Relaxed surfaces of MgCsCl3 (P63/mmc)

Miller indices refer to the conventional cell with roughly a = 7.2 Å, c = 6.2 Å. A slab's termination, or an adsorbate's site, needn't be the most stable one. Unless it was free, the lattice is the bulk crystal's, which may come from another functional.

A (10-10) slab (18 Cl, 6 Cs and 6 Mg atoms), relaxed in r2SCAN+rVV10:
30
Lattice="6.124 0 0 0 7.1879 0 0 0 32.9798" pbc="T T F"
Cl 4.593 0 8.286
Cs 4.593 3.594 8.39
Cl 1.531 1.728 9.263
Cl 1.531 5.46 9.263
Mg 0.009 0 10.215
Mg 3.053 0 10.215
Cl 4.593 1.693 11.25
Cl 4.593 5.495 11.25
Cl 1.531 0 12.196
Cs 1.531 3.594 12.347
Cs 4.593 0 14.407
Cl 4.593 3.594 14.523
Cl 1.531 1.89 15.507
Cl 1.531 5.298 15.507
Mg 0 3.594 16.49
Mg 3.062 3.594 16.49
Cl 4.593 1.89 17.473
Cl 4.593 5.298 17.473
Cl 1.531 3.594 18.457
Cs 1.531 0 18.572
Cs 4.593 3.594 20.633
Cl 4.593 0 20.784
Cl 1.531 1.693 21.729
Cl 1.531 5.495 21.729
Mg 3.071 0 22.765
Mg 6.115 0 22.765
Cl 4.593 1.728 23.717
Cl 4.593 5.46 23.717
Cs 1.531 3.594 24.59
Cl 1.531 0 24.694

A (21-30) slab (30 Cl, 10 Cs and 10 Mg atoms), relaxed in r2SCAN+rVV10:
50
Lattice="6.124 0 0 0 19.0174 0 0 0 29.5093" pbc="T T F"
Cl 4.593 0.71 8.211
Cl 1.531 17.73 8.61
Cs 4.593 3.975 9.389
Cl 1.531 1.999 9.705
Mg 0 0.035 9.959
Mg 3.062 0.035 9.959
Cl 4.593 7.462 10.539
Cl 4.593 17.085 10.472
Cl 1.531 5.528 10.862
Cs 1.531 15.261 10.906
Cl 4.593 1.29 11.554
Cs 4.593 10.688 11.812
Cl 1.531 18.453 11.931
Cl 1.531 8.776 12.051
Mg 0.01 6.789 12.345
Mg 3.052 6.789 12.345
Cl 4.593 4.869 12.754
Cl 4.593 14.194 12.877
Cs 1.531 2.728 13.171
Cl 1.531 12.304 13.249
Cl 4.593 8.05 13.896
Cs 4.593 17.777 13.917
Cl 1.531 6.142 14.212
Cl 1.531 15.509 14.375
Mg 0 13.584 14.755
Mg 3.062 13.584 14.755
Cl 4.593 11.659 15.134
Cl 4.593 2.009 15.298
Cl 1.531 0.101 15.613
Cs 1.531 9.39 15.593
Cs 4.593 5.423 16.339
Cl 4.593 14.864 16.261
Cl 1.531 12.974 16.632
Cl 1.531 3.281 16.755
Mg 3.072 1.361 17.164
Mg 6.114 1.361 17.164
Cl 4.593 18.391 17.459
Cl 4.593 8.715 17.578
Cs 1.531 16.48 17.697
Cl 1.531 6.861 17.956
Cl 4.593 2.622 18.648
Cs 4.593 11.907 18.603
Cl 1.531 0.688 18.97
Cl 1.531 10.082 19.038
Mg 0 8.116 19.551
Mg 3.062 8.116 19.551
Cl 4.593 6.151 19.805
Cs 1.531 4.175 20.12
Cl 4.593 9.438 20.899
Cl 1.531 7.441 21.298

A (11-20) slab (18 Cl, 6 Cs and 6 Mg atoms), relaxed in r2SCAN+rVV10:
30
Lattice="6.124 0 0 0 12.4498 0 0 0 26.9756" pbc="T T F"
Cl 4.593 1.015 8.222
Cl 1.531 11.434 8.222
Mg 0 0 9.802
Mg 3.062 0 9.802
Cl 1.531 2.006 9.93
Cl 4.593 10.444 9.93
Cs 4.593 3.9 10.026
Cs 1.531 8.55 10.026
Cl 4.593 0.943 11.615
Cl 1.531 11.507 11.615
Cl 1.531 5.266 11.764
Cl 4.593 7.184 11.764
Cs 1.531 1.992 13.488
Cl 4.593 4.261 13.488
Mg 0 6.225 13.488
Mg 3.062 6.225 13.488
Cl 1.531 8.189 13.488
Cs 4.593 10.458 13.488
Cl 1.531 5.266 15.212
Cl 4.593 7.184 15.212
Cl 4.593 0.943 15.361
Cl 1.531 11.507 15.361
Cl 1.531 2.006 17.045
Cs 4.593 3.9 16.95
Cs 1.531 8.55 16.95
Cl 4.593 10.444 17.045
Mg 0 0 17.174
Mg 3.062 0 17.174
Cl 4.593 1.015 18.753
Cl 1.531 11.434 18.753

A (11-21) slab (24 Cl, 8 Cs and 8 Mg atoms), relaxed in r2SCAN+rVV10 with the first 15 atoms held:
40
Lattice="9.443 0 0 1.2359 9.3617 0 0 0 28.6981" pbc="T T F"
Mg 8.693 7.621 12.065
Cs 5.714 2.25 12.839
Cl 7.7 5.442 12.759
Cl 1.54 7.012 12.839
Cl 2.29 0.699 12.92
Mg 0 0 13.614
Cl 8.389 8.663 14.309
Cl 9.139 2.35 14.389
Cs 4.964 7.112 14.389
Cl 2.979 3.92 14.47
Mg 1.986 1.741 15.164
Cl 4.276 1.132 15.939
Cs 9.686 5.732 15.939
Cl 2.229 8.924 15.859
Cl 6.261 4.181 16.019
Cl 2.419 5.039 8.264
Cl 5.671 6.356 8.327
Cs 6.357 0.161 8.462
Mg 4.425 4.234 9.109
Cl 3.71 1.966 9.481
Cl 6.848 3.515 9.617
Cl 8.982 6.638 9.836
Cs 3.075 8.107 9.86
Mg 6.718 5.842 10.472
Cs 1.036 3.689 11.214
Cl 8.468 0.457 11.345
Cl 6.389 8.233 11.35
Cl 4.433 5.207 11.351
Mg 3.964 3.491 16.765
Cs 7.652 1.296 17.407
Cl 1.669 2.748 17.396
Cl 3.712 5.853 17.535
Cl 7.004 7.461 17.49
Mg 5.959 5.203 18.36
Cs 3.997 9.084 18.932
Cl 4.992 3.033 18.966
Cl 8.33 4.644 18.979
Mg 8.092 6.921 19.576
Cl 9.895 8.287 19.796
Cl 5.964 6.544 20.531

A (10-10) slab (24 Cl, 8 Cs and 8 Mg atoms), relaxed in r2SCAN+rVV10 with the first 16 atoms held:
40
Lattice="6.124 0 0 0 7.1879 0 0 0 39.2047" pbc="T T F"
Cl 1.531 1.89 15.506
Cl 1.531 5.298 15.506
Mg 0 3.594 16.49
Mg 3.062 3.594 16.49
Cl 4.593 1.89 17.474
Cl 4.593 5.298 17.474
Cl 1.531 3.594 18.457
Cs 1.531 0 18.565
Cs 4.593 3.594 20.64
Cl 4.593 0 20.747
Cl 1.531 1.704 21.731
Cl 1.531 5.484 21.731
Mg 0 0 22.715
Mg 3.062 0 22.715
Cl 4.593 1.704 23.699
Cl 4.593 5.484 23.699
Cl 4.593 0 8.286
Cs 4.593 3.594 8.39
Cl 1.531 1.728 9.263
Cl 1.531 5.46 9.263
Mg 0.009 0 10.215
Mg 3.053 0 10.215
Cl 4.593 1.693 11.25
Cl 4.593 5.495 11.25
Cl 1.531 0 12.196
Cs 1.531 3.594 12.347
Cs 4.593 0 14.407
Cl 4.593 3.594 14.523
Cl 1.531 0 24.682
Cs 1.531 3.594 24.797
Cs 4.593 0 26.857
Cl 4.593 3.594 27.009
Cl 1.531 1.901 27.954
Cl 1.531 5.287 27.954
Mg 3.071 3.594 28.99
Mg 6.115 3.594 28.99
Cl 4.593 1.866 29.942
Cl 4.593 5.322 29.942
Cs 1.531 0 30.815
Cl 1.531 3.594 30.918
